Relaxed crystal structures

Zn2Nb2Te5 (P-3m1), relaxed in r2SCAN+rVV10:
{"group": "P-3m1", "cell": {"a": 3.773, "c": 17.586}, "sites": [["Zn", "2d", "1/3", "2/3", 0.0936], ["Nb", "2c", 0, 0, 0.3093], ["Te", "1a", 0, 0, 0], ["Te", "2d", "1/3", "2/3", 0.5905], ["Te", "2d", "1/3", "2/3", 0.7958]]}

Zn2Nb2Te5 (P63/mmc), relaxed in r2SCAN+rVV10:
{"group": "P6_3/mmc", "cell": {"a": 4.022, "c": 35.203}, "sites": [["Te", "2c", "1/3", "2/3", 0.25], ["Nb", "4e", 0, 0, 0.2016], ["Te", "4f", "1/3", "2/3", 0.845], ["Zn", "4f", "1/3", "2/3", 0.9214], ["Te", "4f", "1/3", "2/3", 0.0486]]}

Nb2Te3 (P63/mmc), relaxed in r2SCAN+rVV10:
{"group": "P6_3/mmc", "cell": {"a": 3.652, "c": 21.606}, "sites": [["Te", "2c", "1/3", "2/3", 0.25], ["Nb", "4e", 0, 0, 0.1639], ["Te", "4f", "1/3", "2/3", 0.9208]]}

Zn2Nb2Te5 (P1), relaxed in r2SCAN+rVV10:
{"group": "P1", "cell": {"a": 7.297, "b": 7.567, "c": 24.755, "alpha": 89.85, "beta": 91.36, "gamma": 118.81}, "sites": [["Nb", "1a", 0, 0, 0], ["Nb", "1a", 0.5019, 0.0014, 0.0018], ["Te", "1a", 0.3346, 0.1581, 0.0802], ["Te", "1a", 0.8392, 0.1597, 0.0795], ["Te", "1a", 0.3272, 0.6415, 0.0587], ["Te", "1a", 0.8254, 0.6438, 0.0587], ["Nb", "1a", 0.9695, 0.9146, 0.1445], ["Nb", "1a", 0.4738, 0.9163, 0.1435], ["Nb", "1a", 0.0391, 0.5543, 0.1381], ["Nb", "1a", 0.5371, 0.5522, 0.1388], ["Te", "1a", 0.1862, 0.8273, 0.2239], ["Te", "1a", 0.6813, 0.8154, 0.2249], ["Te", "1a", 0.1638, 0.3076, 0.2021], ["Te", "1a", 0.671, 0.3072, 0.1963], ["Te", "1a", 0.6629, 0.8402, 0.9228], ["Te", "1a", 0.1654, 0.8403, 0.9221], ["Te", "1a", 0.6774, 0.3582, 0.9446], ["Te", "1a", 0.1741, 0.3581, 0.9433], ["Nb", "1a", 0.0283, 0.0813, 0.8588], ["Nb", "1a", 0.5319, 0.087, 0.8589], ["Nb", "1a", 0.9594, 0.444, 0.8634], ["Nb", "1a", 0.4667, 0.4469, 0.8647], ["Te", "1a", 0.817, 0.1733, 0.7778], ["Te", "1a", 0.3208, 0.1821, 0.7784], ["Te", "1a", 0.8314, 0.6919, 0.8039], ["Te", "1a", 0.3329, 0.6931, 0.8036], ["Zn", "1a", 0.3654, -0.0237, 0.3254], ["Zn", "1a", 0.0698, 0.3236, 0.3073], ["Zn", "1a", 0.7107, 0.6648, 0.3247], ["Te", "1a", 0.0418, -0.0008, 0.3583], ["Te", "1a", 0.3674, 0.6474, 0.3594], ["Te", "1a", 0.7172, 0.3212, 0.3445], ["Zn", "1a", 0.0492, -0.0014, 0.4647], ["Zn", "1a", 0.378, 0.6556, 0.4667], ["Zn", "1a", 0.7166, 0.3243, 0.4533], ["Te", "1a", 0.7116, -0.0009, 0.4962], ["Te", "1a", 0.0344, 0.6577, 0.4946], ["Te", "1a", 0.3883, 0.3255, 0.4964], ["Zn", "1a", 0.7023, -0.0168, 0.6028], ["Zn", "1a", 0.0456, 0.6625, 0.6009], ["Zn", "1a", 0.392, 0.3423, 0.6029], ["Te", "1a", 0.3741, -0.0133, 0.641], ["Te", "1a", 0.0561, 0.3412, 0.639], ["Te", "1a", 0.7068, 0.6672, 0.6467], ["Zn", "1a", 0.3548, 0.6589, 0.6988]]}

Nb5Te8 (P2/m), relaxed in r2SCAN+rVV10:
{"group": "P2/m", "cell": {"a": 6.765, "b": 3.635, "c": 13.507, "beta": 88.98}, "sites": [["Nb", "1a", 0, 0, 0], ["Te", "2n", 0.1523, 0.5, 0.1439], ["Te", "2m", 0.6403, 0, 0.1032], ["Nb", "2m", 0.903, 0, 0.2586], ["Nb", "2n", 0.5383, 0.5, 0.2487], ["Te", "2n", 0.7953, 0.5, 0.4046], ["Te", "2m", 0.2893, 0, 0.357]]}

Zn2Nb2Te5 (P1), relaxed in r2SCAN+rVV10:
{"group": "P1", "cell": {"a": 6.888, "b": 7.302, "c": 39.67, "alpha": 92.9, "beta": 93.73, "gamma": 90.01}, "sites": [["Nb", "1a", 0, 0, 0], ["Nb", "1a", 0.0008, 0.5001, -0.0002], ["Te", "1a", 0.1291, 0.2139, 0.8632], ["Te", "1a", 0.1331, 0.7115, 0.8637], ["Te", "1a", 0.6489, -0.0335, 0.8789], ["Te", "1a", 0.6477, 0.4666, 0.879], ["Nb", "1a", 0.0524, -0.0235, 0.9132], ["Nb", "1a", 0.051, 0.476, 0.9135], ["Nb", "1a", 0.4162, 0.2267, 0.916], ["Nb", "1a", 0.4182, 0.7275, 0.9161], ["Te", "1a", 0.8199, 0.2365, 0.9514], ["Te", "1a", 0.8207, 0.737, 0.9515], ["Te", "1a", 0.3395, -0.0097, 0.9655], ["Te", "1a", 0.3402, 0.4911, 0.9655], ["Te", "1a", 0.6553, 0.0089, 0.0342], ["Te", "1a", 0.6561, 0.5096, 0.0341], ["Te", "1a", 0.1734, 0.2637, 0.0486], ["Te", "1a", 0.1739, 0.7628, 0.0484], ["Nb", "1a", 0.9347, 0.0238, 0.0874], ["Nb", "1a", 0.934, 0.5227, 0.0874], ["Nb", "1a", 0.5879, 0.2741, 0.0838], ["Nb", "1a", 0.5874, 0.7722, 0.0839], ["Te", "1a", 0.3482, 0.0335, 0.1228], ["Te", "1a", 0.3485, 0.5328, 0.1227], ["Te", "1a", 0.8661, 0.2868, 0.1371], ["Te", "1a", 0.8664, 0.7875, 0.137], ["Nb", "1a", 0.5215, 0.2962, 0.1713], ["Nb", "1a", 0.5216, 0.7966, 0.1713], ["Te", "1a", 0.1821, 0.3052, 0.2058], ["Te", "1a", 0.1821, 0.8062, 0.2057], ["Te", "1a", 0.7014, 0.0599, 0.2198], ["Te", "1a", 0.7021, 0.5596, 0.2199], ["Nb", "1a", 0.1042, 0.0693, 0.2552], ["Nb", "1a", 0.1055, 0.5694, 0.2552], ["Nb", "1a", 0.4697, 0.3209, 0.258], ["Nb", "1a", 0.4709, 0.8194, 0.2578], ["Te", "1a", 0.8729, 0.3295, 0.2923], ["Te", "1a", 0.8744, 0.8296, 0.2924], ["Te", "1a", 0.3905, 0.0832, 0.3075], ["Te", "1a", 0.3916, 0.5846, 0.3081], ["Zn", "1a", 0.3317, 1.0091, 0.4052], ["Te", "1a", 0.671, 0.9199, 0.3875], ["Zn", "1a", 0.8297, 0.2293, 0.4051], ["Te", "1a", 0.1686, 0.3074, 0.3875], ["Zn", "1a", 0.3001, 0.4587, 0.4455], ["Te", "1a", 0.6826, 0.4589, 0.4483], ["Zn", "1a", 0.8016, 0.8012, 0.4456], ["Te", "1a", 0.1836, 0.8029, 0.4484], ["Zn", "1a", 0.3251, 0.9815, 0.5038], ["Te", "1a", 0.7031, 0.9714, 0.5023], ["Zn", "1a", 0.8249, 0.3106, 0.5037], ["Te", "1a", 0.2029, 0.3198, 0.5023], ["Zn", "1a", 0.3457, 0.4963, 0.5576], ["Te", "1a", 0.7238, 0.488, 0.5587], ["Zn", "1a", 0.8458, 0.8254, 0.5576], ["Te", "1a", 0.2238, 0.8343, 0.5587], ["Zn", "1a", 0.3669, 1.0118, 0.614], ["Te", "1a", 0.7441, 1.003, 0.6128], ["Zn", "1a", 0.8669, 0.3411, 0.614], ["Te", "1a", 0.2441, 0.3492, 0.6128], ["Zn", "1a", 0.3864, 0.5265, 0.6678], ["Te", "1a", 0.7655, 0.5176, 0.6693], ["Zn", "1a", 0.8866, 0.856, 0.6678], ["Te", "1a", 0.2656, 0.8656, 0.6692], ["Zn", "1a", 0.4064, 1.0357, 0.7259], ["Te", "1a", 0.7866, 1.0346, 0.7232], ["Zn", "1a", -0.0946, 0.3788, 0.7261], ["Te", "1a", 0.2855, 0.3778, 0.7231], ["Zn", "1a", 0.4656, 0.6067, 0.7664], ["Te", "1a", 0.8176, 0.5302, 0.7841], ["Zn", "1a", -0.0325, 0.8284, 0.7663], ["Te", "1a", 0.3205, 0.9162, 0.784]]}

Zn2Nb2Te5 (Cm), relaxed in r2SCAN+rVV10:
{"group": "Cm", "cell": {"a": 14.112, "b": 8.259, "c": 17.219, "beta": 105.35}, "sites": [["Zn", "2a", 0, 0, 0], ["Zn", "2a", 0.0186, 0, 0.4964], ["Zn", "2a", 0.1199, 0, 0.8206], ["Zn", "2a", 0.2356, 0, 0.1628], ["Zn", "2a", 0.3177, 0, 0.3969], ["Zn", "2a", 0.8044, 0, 0.8796], ["Zn", "4b", 0.268, 0.2682, 0.0072], ["Nb", "2a", 0.448, 0, 0.8027], ["Nb", "2a", 0.5456, 0, 0.6584], ["Nb", "2a", 0.6649, 0, 0.4278], ["Nb", "2a", 0.7205, 0, 0.2593], ["Nb", "4b", 0.0314, 0.2883, 0.2516], ["Nb", "4b", 0.329, 0.2161, 0.6571], ["Te", "2a", 0.0527, 0, 0.1602], ["Te", "2a", 0.1697, 0, 0.9697], ["Te", "2a", 0.2498, 0, 0.7403], ["Te", "2a", 0.366, 0, 0.5476], ["Te", "2a", 0.4694, 0, 0.3503], ["Te", "2a", 0.5493, 0, 0.1332], ["Te", "2a", 0.6468, 0, 0.9368], ["Te", "2a", 0.7574, 0, 0.7251], ["Te", "2a", 0.855, 0, 0.5514], ["Te", "2a", 0.9555, 0, 0.3374], ["Te", "4b", 0.0177, 0.2348, 0.7426], ["Te", "4b", 0.1232, 0.2713, 0.5509], ["Te", "4b", 0.211, 0.24, 0.3524], ["Te", "4b", 0.3204, 0.2729, 0.1664], ["Te", "4b", 0.4102, 0.2356, 0.9347]]}

Zn2Nb2Te5 (P1), relaxed in r2SCAN+rVV10:
{"group": "P1", "cell": {"a": 7.486, "b": 7.712, "c": 37.966, "alpha": 87.61, "beta": 91.77, "gamma": 119.05}, "sites": [["Nb", "1a", 0, 0, 0], ["Nb", "1a", 0.5005, 0.0007, 0.0007], ["Te", "1a", 0.3323, 0.1493, 0.051], ["Te", "1a", 0.8352, 0.15, 0.0506], ["Te", "1a", 0.3246, 0.637, 0.0374], ["Te", "1a", 0.8245, 0.6383, 0.0371], ["Nb", "1a", 0.9659, 0.9011, 0.0917], ["Nb", "1a", 0.4697, 0.9038, 0.0913], ["Nb", "1a", 0.0343, 0.5418, 0.0883], ["Nb", "1a", 0.5347, 0.5397, 0.0883], ["Te", "1a", 0.18, 0.8071, 0.1429], ["Te", "1a", 0.6754, 0.7937, 0.1434], ["Te", "1a", 0.1574, 0.2886, 0.1288], ["Te", "1a", 0.6651, 0.2899, 0.1247], ["Zn", "1a", 0.3525, 0.942, 0.2084], ["Zn", "1a", 0.057, 0.289, 0.1969], ["Zn", "1a", 0.698, 0.6287, 0.208], ["Te", "1a", 0.0283, 0.9565, 0.2294], ["Te", "1a", 0.3547, 0.6082, 0.2291], ["Te", "1a", 0.7031, 0.2831, 0.2209], ["Zn", "1a", 0.029, 0.9415, 0.2987], ["Zn", "1a", 0.3559, 0.5981, 0.2985], ["Zn", "1a", 0.698, 0.2709, 0.2917], ["Te", "1a", 0.6879, 0.934, 0.3175], ["Te", "1a", 0.0189, 0.5983, 0.3179], ["Te", "1a", 0.3667, 0.2672, 0.3181], ["Zn", "1a", 0.6914, 0.921, 0.387], ["Zn", "1a", 0.0209, 0.5867, 0.3877], ["Zn", "1a", 0.3668, 0.256, 0.3878], ["Te", "1a", 0.3561, 0.915, 0.409], ["Te", "1a", 0.0253, 0.2508, 0.4071], ["Te", "1a", 0.6886, 0.5871, 0.4109], ["Zn", "1a", 0.3541, 0.8955, 0.4785], ["Zn", "1a", 0.0292, 0.2416, 0.476], ["Zn", "1a", 0.6892, 0.572, 0.4813], ["Te", "1a", 0.0277, 0.9079, 0.4996], ["Te", "1a", 0.6916, 0.2323, 0.4981], ["Te", "1a", 0.3421, 0.5589, 0.503], ["Zn", "1a", 0.0961, 0.9152, 0.5672], ["Zn", "1a", 0.7558, 0.2702, 0.5651], ["Zn", "1a", 0.2285, 0.5225, 0.5703], ["Te", "1a", 0.4523, 0.0604, 0.6046], ["Te", "1a", 0.9896, 0.1322, 0.6012], ["Te", "1a", 0.5599, 0.6485, 0.6065], ["Te", "1a", -0.0413, 0.5857, 0.6], ["Zn", "1a", 0.354, 0.2999, 0.6345], ["Nb", "1a", 0.663, 0.9376, 0.6582], ["Te", "1a", 0.86, 0.7591, 0.6891], ["Te", "1a", 0.3009, 0.7481, 0.6893], ["Te", "1a", 0.8451, 0.292, 0.6886], ["Te", "1a", 0.3389, 0.2699, 0.7018], ["Nb", "1a", 0.5344, 0.0534, 0.7349], ["Nb", "1a", 0.9382, 0.0562, 0.7351], ["Nb", "1a", 0.5457, 0.6699, 0.7347], ["Te", "1a", 0.6818, 0.9272, 0.7899], ["Te", "1a", 0.1717, 0.9121, 0.7754], ["Te", "1a", 0.6813, 0.4233, 0.7741], ["Te", "1a", 0.1754, 0.4239, 0.7742], ["Nb", "1a", 0.0167, 0.5853, 0.8218], ["Nb", "1a", 0.5032, 0.5575, 0.8227], ["Te", "1a", 0.8364, 0.2122, 0.858], ["Te", "1a", 0.3246, 0.1892, 0.8573], ["Te", "1a", 0.8389, 0.7166, 0.8725], ["Te", "1a", 0.3411, 0.7164, 0.8725], ["Nb", "1a", 0.0409, 0.1082, 0.9091], ["Nb", "1a", 0.5443, 0.1085, 0.9089], ["Nb", "1a", 0.9693, 0.4635, 0.9131], ["Nb", "1a", 0.4646, 0.4561, 0.912], ["Te", "1a", 0.6697, 0.8541, 0.9497], ["Te", "1a", 0.172, 0.8559, 0.9497], ["Te", "1a", 0.6775, 0.3665, 0.9637], ["Te", "1a", 0.18, 0.3673, 0.9637]]}

Zn2Nb2Te5 (P1), relaxed in r2SCAN+rVV10:
{"group": "P1", "cell": {"a": 7.327, "b": 7.562, "c": 34.727, "alpha": 89.34, "beta": 88.6, "gamma": 119}, "sites": [["Nb", "1a", 0, 0, 0], ["Nb", "1a", 0.5013, 0.0006, -0.0005], ["Te", "1a", 0.3198, 0.1505, 0.0555], ["Te", "1a", 0.8187, 0.1501, 0.0556], ["Te", "1a", 0.3139, 0.6359, 0.0405], ["Te", "1a", 0.8132, 0.6342, 0.0404], ["Nb", "1a", 0.9396, 0.8998, 0.1005], ["Nb", "1a", 0.4368, 0.8986, 0.1011], ["Nb", "1a", 0.0068, 0.5342, 0.0973], ["Nb", "1a", 0.5062, 0.5338, 0.0972], ["Te", "1a", 0.1276, 0.7947, 0.1581], ["Te", "1a", 0.6326, 0.7964, 0.1578], ["Te", "1a", 0.1262, 0.2839, 0.1397], ["Te", "1a", 0.6252, 0.283, 0.1406], ["Zn", "1a", 0.3815, 1.158, 0.2477], ["Zn", "1a", 0.7091, 0.8195, 0.2437], ["Te", "1a", 0.0355, 0.1734, 0.2497], ["Te", "1a", 0.3494, 0.8037, 0.2544], ["Te", "1a", 0.733, 0.4891, 0.2515], ["Zn", "1a", 0.0214, 0.1487, 0.3257], ["Zn", "1a", 0.3549, 0.8133, 0.3293], ["Zn", "1a", 0.6923, 0.4823, 0.3268], ["Te", "1a", 0.6806, 0.145, 0.3536], ["Te", "1a", 0.0111, 0.8131, 0.3536], ["Te", "1a", 0.346, 0.4746, 0.3532], ["Zn", "1a", 0.6641, 0.1339, 0.4291], ["Zn", "1a", -0.0046, 0.8012, 0.4291], ["Zn", "1a", 0.3292, 0.4649, 0.429], ["Te", "1a", 0.3202, 0.1292, 0.4544], ["Te", "1a", -0.0135, 0.4643, 0.4541], ["Te", "1a", 0.6518, 0.7961, 0.4542], ["Zn", "1a", 0.3047, 0.1188, 0.5303], ["Zn", "1a", -0.0317, 0.4522, 0.53], ["Zn", "1a", 0.6382, 0.7866, 0.5301], ["Te", "1a", -0.0379, 0.1175, 0.5546], ["Te", "1a", 0.2932, 0.7801, 0.5548], ["Te", "1a", 0.6255, 0.4497, 0.5553], ["Zn", "1a", -0.0574, 0.1068, 0.6307], ["Zn", "1a", 0.2782, 0.7725, 0.6308], ["Zn", "1a", 0.602, 0.4372, 0.6319], ["Te", "1a", 0.5992, 0.1033, 0.6542], ["Te", "1a", -0.0684, 0.7677, 0.654], ["Te", "1a", 0.2617, 0.4347, 0.6587], ["Te", "1a", 0.2318, 0.9007, 0.7374], ["Te", "1a", 0.7284, 0.8977, 0.7373], ["Te", "1a", 0.2239, 0.3904, 0.7564], ["Te", "1a", 0.7231, 0.388, 0.755], ["Nb", "1a", 1.0143, 0.9808, 0.7933], ["Nb", "1a", 0.5163, 0.9833, 0.7948], ["Nb", "1a", 0.0875, 0.6255, 0.7985], ["Nb", "1a", 0.5846, 0.6245, 0.7986], ["Te", "1a", 0.8813, 0.2224, 0.8378], ["Te", "1a", 0.3793, 0.2218, 0.8378], ["Te", "1a", 0.8783, 0.7228, 0.8582], ["Te", "1a", 0.3779, 0.7223, 0.8586], ["Nb", "1a", 0.0697, 0.1149, 0.8969], ["Nb", "1a", 0.5696, 0.1143, 0.8968], ["Nb", "1a", 0.9928, 0.4612, 0.9017], ["Nb", "1a", 0.4918, 0.461, 0.9016], ["Te", "1a", 0.6854, 0.8568, 0.9435], ["Te", "1a", 0.1854, 0.8569, 0.9435], ["Te", "1a", 0.6894, 0.3683, 0.9583], ["Te", "1a", 0.1891, 0.368, 0.9585]]}

ZnNb2Te4 (F-43m), relaxed in r2SCAN+rVV10:
{"group": "F-43m", "cell": {"a": 11.51}, "sites": [["Zn", "4a", 0, 0, 0], ["Zn", "4c", 0.25, 0.25, 0.25], ["Nb", "16e", 0.6078, 0.6078, 0.6078], ["Te", "16e", 0.3737, 0.3737, 0.3737], ["Te", "16e", 0.865, 0.865, 0.865]]}

Zn2Nb2Te5 (Fdd2), relaxed in r2SCAN+rVV10:
{"group": "Fdd2", "cell": {"a": 8.169, "b": 40.526, "c": 11.478}, "sites": [["Zn", "16b", 0.0076, 0.1092, 0], ["Zn", "16b", 0.0181, 0.4022, 0.0193], ["Nb", "16b", 0.0052, 0.4642, 0.4017], ["Nb", "16b", 0.036, 0.2487, 0.3332], ["Te", "16b", 0.0045, 0.4574, 0.1385], ["Te", "16b", 0.0063, 0.0505, 0.1378], ["Te", "16b", 0.0024, 0.3418, 0.6376], ["Te", "16b", 0.0038, 0.3435, 0.116], ["Te", "16b", 0.0271, 0.249, 0.6025]]}
